Relaxed structures from a DFT study of the reaction C5H7O2* + H* → Hacac at a full inhibitor layer of acetylacetone (enol) (bound by Hacac + OH* → C5H7O2* + H2O; 3.0 per nm²) on hydroxylated monoclinic ZrO2(-111), with 4.5 bridging OH per nm²

They can include metastable forms and reference structures, such as a clean host or a free molecule. Learned potentials proposed many of the starting structures, and made any amorphous part.

A slab (C15H28O80Zr36), relaxed in r2SCAN+rVV10 with the first 45 atoms held:
159
Lattice="11.9703 0 0 -4.9808 11.1149 0 0 0 30" pbc="T T F"
H 0.136 2.003 6.001
H 6.455 5.707 6.001
H 0.808 9.414 6
H 7.439 2.711 6.131
H 1.79 6.416 6.131
H -3.862 10.115 6.135
O -0.314 2.757 6.399
O 6.005 6.461 6.4
O 0.357 10.167 6.4
O 7.946 3.331 6.665
O 2.297 7.037 6.664
O -3.355 10.739 6.665
O 10.665 0.424 7.316
O 5.014 4.129 7.315
O -0.636 7.834 7.316
O 4.149 0.677 7.63
O 8.146 0.699 7.563
Zr 9.684 2.355 7.648
O -1.501 4.382 7.631
O 2.496 4.404 7.561
Zr 4.033 6.059 7.648
O -3.155 8.109 7.562
O 4.819 8.087 7.63
Zr -1.617 9.764 7.648
Zr 3.741 2.632 8.046
Zr -1.91 6.337 8.046
Zr 4.411 10.042 8.046
Zr 6.226 0.108 8.101
Zr 0.575 3.813 8.1
Zr 6.894 7.518 8.101
O 1.751 2.014 8.175
O 8.07 5.719 8.178
O 2.42 9.424 8.178
Zr 0.501 0.4 8.405
Zr 6.821 4.106 8.405
Zr 1.17 7.811 8.405
O 5.89 2.14 8.743
O 0.24 5.845 8.743
O 6.559 9.55 8.743
O -0.659 2.231 9.026
O 5.661 5.936 9.027
O 0.01 9.641 9.027
O 8.57 3.07 9.241
O 2.919 6.775 9.241
O -2.731 10.48 9.241
O 3.798 3.037 9.987
O -1.844 6.696 9.98
O 4.467 10.408 9.991
O 6.679 0.192 10.306
O 1.033 3.894 10.328
O 7.341 7.6 10.31
O 0.25 0.316 10.544
O 6.558 4.024 10.543
O 0.91 7.714 10.54
Zr 6.21 9.449 10.842
Zr 5.538 2.053 10.875
Zr -0.082 5.722 10.851
O 4.242 0.47 10.993
O -1.395 4.164 11.072
O 4.913 7.882 11.066
Zr 0.412 9.734 11.12
Zr -0.268 2.331 11.186
Zr 6.039 6.037 11.181
Zr 8.624 3.53 11.258
Zr 2.963 7.278 11.289
Zr -2.663 10.981 11.252
O 9.739 1.722 11.401
O -1.563 9.138 11.415
O 4.095 5.457 11.453
Zr -2.863 7.555 11.534
Zr 8.414 0.149 11.578
Zr 2.805 3.85 11.612
O 1.805 1.869 11.883
O 8.118 5.554 11.863
O 2.451 9.286 11.872
O 7.306 1.991 12.073
O 1.655 5.697 12.108
O -4.013 9.395 12.085
O -1.109 6.628 12.427
O 4.521 2.907 12.472
O 5.258 10.361 12.463
O 0.431 10.256 13.103
O -0.231 2.693 13.218
O 6.141 6.539 13.216
O -2.369 11.029 13.417
O 8.981 3.627 13.486
O 3.261 7.401 13.511
O -3.188 7.451 13.622
O 8.088 0.079 13.66
O 2.435 3.738 13.729
Zr 1.555 1.738 14.049
Zr 7.846 5.438 13.987
Zr 2.1 9.266 14.131
O 6.559 3.876 14.154
Zr -3.612 9.441 14.173
Zr 7.705 2.062 14.296
Zr 2.038 5.781 14.279
O 0.842 7.601 14.266
Zr -1.132 7.009 14.377
Zr 5.239 10.73 14.418
O 0.302 0.137 14.521
Zr 4.552 3.325 14.517
O 5.759 1.506 14.631
O 0.06 5.193 14.628
Zr -0.516 10.985 14.7
Zr -1.264 3.584 14.815
O 4.071 5.363 14.776
Zr 4.985 7.315 14.769
O 6.478 8.868 14.796
O 9.763 1.559 14.936
O -2.378 5.497 15.099
O -1.766 9.056 15.078
O 3.975 9.237 15.101
O 3.298 1.679 15.17
O 0.98 10.026 15.614
O 0.526 2.627 15.715
O 6.752 6.113 15.786
H 1.015 3.188 16.322
O 7.798 2.577 16.372
O 2.105 6.271 16.375
O 5.042 3.708 16.635
O 10.308 3.694 16.924
O 4.572 7.342 16.883
H -0.143 8.04 16.851
C 7.025 6.02 17.061
H -2.97 6.752 17.061
H 6.986 0.116 17.212
H -0.295 6.272 17.183
C 1.688 7.087 17.256
H 7.764 7.997 17.251
C 7.988 1.98 17.477
C 0.206 7.2 17.472
C 8.053 6.986 17.555
C 5.375 4.208 17.724
C 3.93 8.027 17.736
H 5.96 1.41 17.758
H 5.083 9.799 17.804
C 6.954 0.978 17.892
C 6.408 5.166 17.946
C 10.197 3.014 17.987
C 2.556 7.91 17.982
C 9.102 2.201 18.299
H 0.218 2.555 18.525
H -0.046 7.453 18.503
C 4.73 9.037 18.506
H 8.188 6.944 18.634
H 4.066 2.846 18.734
H 2.119 8.571 18.718
H 7.088 0.638 18.918
C 4.6 3.77 18.943
H 5.616 8.554 18.925
C -0.625 3.106 18.953
H 6.673 5.313 18.985
H -0.316 4.149 19.054
H 9.129 1.676 19.245
H 3.869 4.551 19.176
H 4.159 9.521 19.297
H 5.244 3.652 19.815
H -0.857 2.691 19.932
